Relaxed structures: P63/mcm Sc5Si3(10-10) on P63/mmc Cr2AlC(0001)

3 cells of Sc5Si3(10-10) on 20 of Cr2AlC(0001), with [1-213] along [10-10]; the film is strained by +2.3% and −1.9% in the plane and −0.1% along its normal. The learned potential PET-MAD placed the film on the substrate, for up to three pairs of terminations. DFT then relaxed up to 6 Å on each side of the interface, with the rest of the substrate held and the rest of the film rigid, and the same atoms of each slab alone.

The interface (40 Al, 40 C, 80 Cr, 60 Sc and 36 Si atoms), relaxed in r2SCAN+rVV10:
256
Lattice="-8.4727 4.8917 0 -7.0606 -12.2293 0 0 0 38.4" pbc="T T F"
Al -9.89 -10.593 7.024
Al -7.065 -10.593 7.024
Al -14.126 -8.147 7.024
Al -11.302 -8.147 7.024
Al -8.478 -8.147 7.024
Al -5.653 -8.147 7.024
Al -12.714 -5.701 7.024
Al -9.89 -5.701 7.024
Al -7.065 -5.701 7.024
Al -4.241 -5.701 7.024
Al -11.302 -3.255 7.024
Al -8.477 -3.255 7.024
Al -5.653 -3.255 7.024
Al -2.829 -3.255 7.024
Al -9.89 -0.809 7.024
Al -7.065 -0.809 7.024
Al -4.241 -0.809 7.024
Al -1.417 -0.809 7.024
Al -8.478 1.637 7.024
Al -5.653 1.637 7.024
Cr -8.473 -11.411 9.2
Cr -12.709 -8.965 9.2
Cr -9.885 -8.965 9.2
Cr -7.061 -8.965 9.2
Cr -14.121 -6.519 9.2
Cr -11.297 -6.519 9.2
Cr -8.473 -6.519 9.2
Cr -5.649 -6.519 9.2
Cr -12.709 -4.074 9.2
Cr -9.885 -4.074 9.2
Cr -7.061 -4.074 9.2
Cr -4.237 -4.074 9.2
Cr -11.297 -1.628 9.2
Cr -8.473 -1.628 9.2
Cr -5.649 -1.628 9.2
Cr -2.824 -1.628 9.2
Cr -9.885 0.818 9.2
Cr -7.061 0.818 9.2
Cr -4.237 0.818 9.2
Cr -8.473 3.264 9.2
C -7.061 -12.226 10.258
C -11.297 -9.78 10.258
C -8.473 -9.78 10.258
C -5.649 -9.78 10.258
C -12.709 -7.334 10.258
C -9.885 -7.334 10.258
C -7.061 -7.334 10.258
C -4.236 -7.334 10.258
C -11.297 -4.888 10.258
C -8.473 -4.888 10.258
C -5.649 -4.888 10.258
C -2.824 -4.888 10.258
C -9.885 -2.442 10.258
C -7.061 -2.442 10.258
C -4.236 -2.442 10.258
C -1.412 -2.442 10.258
C -8.473 0.004 10.258
C -5.649 0.004 10.258
C -2.824 0.004 10.258
C -7.061 2.45 10.258
Cr -9.884 -10.596 11.339
Cr -7.06 -10.596 11.339
Cr -14.12 -8.15 11.339
Cr -11.296 -8.15 11.339
Cr -8.472 -8.15 11.339
Cr -5.647 -8.15 11.339
Cr -12.708 -5.704 11.339
Cr -9.884 -5.704 11.339
Cr -7.06 -5.704 11.339
Cr -4.235 -5.704 11.339
Cr -11.296 -3.259 11.339
Cr -8.472 -3.259 11.339
Cr -5.647 -3.259 11.339
Cr -2.823 -3.259 11.339
Cr -9.884 -0.813 11.339
Cr -7.06 -0.813 11.339
Cr -4.235 -0.813 11.339
Cr -1.411 -0.813 11.339
Cr -8.472 1.633 11.339
Cr -5.647 1.633 11.339
Al -8.479 -11.395 13.439
Al -12.706 -8.963 13.428
Al -7.074 -8.955 13.441
Al -14.131 -6.509 13.438
Al -11.308 -6.52 13.428
Al -8.493 -6.546 13.429
Al -5.651 -6.539 13.411
Al -12.723 -4.078 13.426
Al -9.889 -4.085 13.414
Al -7.07 -4.089 13.393
Al -4.235 -4.083 13.387
Al -11.292 -1.637 13.393
Al -8.451 -1.63 13.395
Al -5.632 -1.603 13.403
Al -2.825 -1.606 13.405
Al -9.868 0.825 13.392
Al -7.047 0.831 13.409
Al -4.22 0.839 13.431
Al -8.48 3.278 13.417
Al -9.875 -8.969 13.452
Cr -2.807 -3.27 15.426
Cr -5.668 -3.247 15.418
Cr -9.878 -0.819 15.436
Cr -7.083 -10.552 15.546
Cr -11.283 -8.135 15.526
Cr -5.657 -8.149 15.541
Cr -12.697 -5.695 15.536
Cr -9.893 -5.716 15.515
Cr -7.06 -5.744 15.467
Cr -4.226 -5.734 15.454
Cr -11.3 -3.258 15.48
Cr -8.463 -3.259 15.459
Cr -7.035 -0.805 15.476
Cr -4.215 -0.768 15.516
Cr -1.444 -0.8 15.521
Cr -8.46 1.64 15.478
Cr -5.643 1.626 15.522
Cr -7.059 4.059 15.501
Cr -9.855 -10.598 15.597
Cr -8.471 -8.155 15.602
C -4.26 -2.431 16.439
C -8.468 -4.865 16.525
C -5.627 -4.904 16.48
C -9.852 -2.439 16.516
C -7.057 -2.434 16.547
C -11.29 -0.014 16.509
C -8.483 0.022 16.511
C -0.015 -0.008 16.518
C -9.886 2.421 16.517
C -5.637 -9.765 16.627
C -12.72 -7.32 16.581
C -9.876 -7.325 16.64
C -4.225 -7.309 16.586
C -11.304 -4.869 16.594
C -5.621 -0.019 16.622
C -7.07 2.428 16.611
C -4.244 2.433 16.601
C -8.478 -9.756 16.743
C -7.054 -7.348 16.659
C -2.822 0.002 16.695
Cr -7.015 -4.102 17.527
Cr -4.228 -4.034 17.48
Cr -8.476 -1.579 17.546
Cr -12.687 -8.939 17.599
Cr -14.173 -6.538 17.596
Cr -5.645 -6.46 17.636
Cr -9.876 -4.052 17.595
Cr -12.695 -4.019 17.63
Cr -5.627 -1.692 17.619
Cr -2.851 -1.747 17.592
Cr -11.233 -1.637 17.567
Cr -7.074 0.749 17.576
Cr -9.911 0.801 17.582
Cr -8.508 3.265 17.645
Cr -8.39 -11.448 17.695
Cr -7.029 -8.973 17.738
Cr -9.979 -8.941 17.709
Cr -11.267 -6.507 17.712
Cr -8.446 -6.4 17.679
Cr -4.273 0.825 17.695
Si -6.823 -5.539 19.547
Si -4.505 -2.696 19.518
Si -11.617 -8.052 19.576
Si -9.922 -5.377 19.584
Si -1.702 -2.89 19.587
Si -8.233 4.718 19.575
Sc -12.992 -5.542 19.736
Sc -3.759 -5.342 19.675
Sc -8.007 -3.046 19.665
Sc -6.94 2.186 19.706
Sc -8.716 -7.883 19.789
Sc -2.72 -0.33 19.76
Sc -5.721 -0.704 21.018
Sc -9.138 -0.139 21.024
Sc -5.781 -7.573 21.073
Sc -10.905 -3.232 21.082
Sc -7.528 -10.47 21.237
Sc -3.93 2.221 21.236
Sc -13.506 -7.796 21.916
Sc -10.909 -6.631 21.931
Sc -8.349 -5.378 21.945
Sc -5.769 -4.118 21.879
Sc -9.04 3.249 21.905
Sc -3.158 -2.882 21.967
Si -8.067 -2.46 22.232
Si -3.444 -5.786 22.253
Si -13.199 -4.933 22.297
Si -2.898 -0.044 22.349
Si -6.754 1.559 22.269
Si -8.563 -8.21 22.367
Si -6.985 -11.839 23.725
Si -11.574 -8.662 23.729
Si -6.375 -6.202 23.696
Si -10.308 -4.509 23.704
Si -5.136 -2.059 23.687
Si -9.663 1.141 23.693
Sc -12.569 -2.899 24.131
Sc -9.985 -1.683 24.111
Sc -7.403 -0.461 24.116
Sc -9.276 -10.24 24.153
Sc -6.665 -9.029 24.174
Sc -4.819 0.753 24.157
Sc -9.232 -6.851 24.748
Sc -12.619 -6.303 24.747
Sc -4.054 -4.405 24.748
Sc -7.441 -3.858 24.747
Sc -2.263 -1.412 24.747
Sc -7.349 2.932 24.748
Sc -7.138 -11.513 26.401
Sc -11.416 -8.977 26.401
Si -8.349 -8.846 26.402
Sc -6.238 -6.532 26.401
Si -13.493 -4.305 26.402
Sc -10.433 -4.176 26.401
Si -8.315 -1.859 26.402
Sc -5.255 -1.73 26.401
Si -11.644 -1.509 26.402
Si -3.138 0.587 26.402
Sc -9.533 0.806 26.401
Si -6.466 0.937 26.402
Sc -9.222 -6.873 28.056
Sc -12.624 -6.28 28.052
Sc -4.044 -4.427 28.056
Sc -7.446 -3.834 28.052
Sc -2.268 -1.388 28.052
Sc -7.339 2.91 28.056
Sc -9.274 -10.243 28.678
Sc -6.687 -9.019 28.673
Sc -12.569 -2.906 28.678
Sc -9.982 -1.682 28.673
Sc -7.391 -0.46 28.678
Sc -4.804 0.764 28.673
Si -6.974 -11.871 29.037
Si -11.575 -8.616 29.041
Si -6.397 -6.17 29.041
Si -10.269 -4.533 29.037
Si -5.091 -2.087 29.037
Si -9.692 1.167 29.041
Si -8.62 -8.218 30.709
Si -3.443 -5.772 30.709
Si -13.224 -4.935 30.704
Si -8.046 -2.489 30.704
Si -2.868 -0.043 30.704
Si -6.738 1.566 30.709
Sc -13.512 -7.8 30.84
Sc -8.334 -5.354 30.84
Sc -3.156 -2.908 30.84
Sc -10.921 -6.573 30.851
Sc -5.744 -4.128 30.851
Sc -9.038 3.21 30.851
Sc -7.529 -10.609 31.365
Sc -11.016 -9.876 31.369
Sc -5.838 -7.43 31.369
Sc -10.824 -3.271 31.365
Sc -5.646 -0.826 31.365
Sc -9.133 -0.092 31.369

The strained slab of P63/mcm Sc5Si3(10-10) alone (60 Sc and 36 Si atoms), relaxed in r2SCAN+rVV10:
96
Lattice="-8.4727 4.8917 0 -7.0606 -12.2293 0 0 0 25.6" pbc="T T F"
Sc -8.944 -7.4 6.849
Sc -12.871 -5.734 6.849
Sc -3.765 -4.954 6.849
Sc -7.694 -3.288 6.849
Sc -2.516 -0.843 6.849
Sc -7.061 2.383 6.849
Si -11.764 -8.128 6.994
Si -15.228 -7.452 6.994
Si -6.586 -5.683 6.994
Si -10.05 -5.006 6.994
Si -4.872 -2.56 6.994
Si -9.881 1.655 6.994
Sc -7.541 -10.55 8.69
Sc -10.979 -9.922 8.69
Sc -5.801 -7.476 8.69
Sc -10.835 -3.213 8.69
Sc -5.658 -0.767 8.689
Sc -9.096 -0.138 8.69
Sc -13.496 -7.79 9.214
Sc -10.907 -6.567 9.224
Sc -8.319 -5.344 9.214
Sc -5.729 -4.122 9.224
Sc -3.141 -2.898 9.214
Sc -9.024 3.216 9.224
Si -8.595 -8.209 9.463
Si -3.417 -5.763 9.463
Si -13.218 -4.925 9.463
Si -8.04 -2.479 9.464
Si -2.863 -0.033 9.464
Si -6.712 1.574 9.464
Si -6.962 -11.862 11.076
Si -11.559 -8.611 11.076
Si -6.381 -6.165 11.076
Si -10.257 -4.524 11.076
Si -5.079 -2.078 11.076
Si -9.676 1.173 11.076
Sc -9.259 -10.235 11.447
Sc -12.554 -2.897 11.447
Sc -7.377 -0.452 11.447
Sc -6.67 -9.013 11.458
Sc -9.965 -1.676 11.458
Sc -4.787 0.77 11.458
Sc -9.215 -6.842 12.072
Sc -12.602 -6.294 12.071
Sc -4.037 -4.396 12.072
Sc -7.424 -3.848 12.071
Sc -2.247 -1.402 12.071
Sc -7.332 2.942 12.072
Sc -7.121 -11.504 13.726
Sc -11.399 -8.968 13.726
Si -8.332 -8.837 13.726
Sc -6.221 -6.522 13.726
Si -13.477 -4.295 13.726
Sc -10.416 -4.166 13.726
Si -8.299 -1.849 13.726
Sc -5.238 -1.721 13.726
Si -11.627 -1.5 13.726
Si -3.121 0.596 13.726
Sc -9.516 0.815 13.726
Si -6.45 0.946 13.726
Sc -9.205 -6.864 15.38
Sc -12.607 -6.27 15.377
Sc -4.027 -4.418 15.38
Sc -7.43 -3.825 15.377
Sc -2.252 -1.379 15.377
Sc -7.322 2.92 15.38
Sc -9.257 -10.234 16.002
Sc -6.67 -9.01 15.998
Sc -12.552 -2.897 16.002
Sc -9.965 -1.672 15.998
Sc -7.374 -0.451 16.002
Sc -4.788 0.774 15.998
Si -6.958 -11.861 16.362
Si -11.558 -8.607 16.365
Si -6.381 -6.161 16.365
Si -10.252 -4.524 16.362
Si -5.075 -2.078 16.362
Si -9.675 1.177 16.365
Si -8.604 -8.208 18.033
Si -3.426 -5.762 18.033
Si -13.207 -4.926 18.029
Si -8.029 -2.48 18.029
Si -2.852 -0.034 18.029
Si -6.721 1.575 18.033
Sc -13.495 -7.791 18.164
Sc -10.905 -6.564 18.175
Sc -8.318 -5.345 18.164
Sc -5.727 -4.118 18.175
Sc -3.14 -2.899 18.164
Sc -9.022 3.219 18.175
Sc -7.512 -10.6 18.69
Sc -11 -9.866 18.693
Sc -5.822 -7.42 18.693
Sc -10.807 -3.262 18.69
Sc -5.629 -0.816 18.69
Sc -9.117 -0.083 18.693
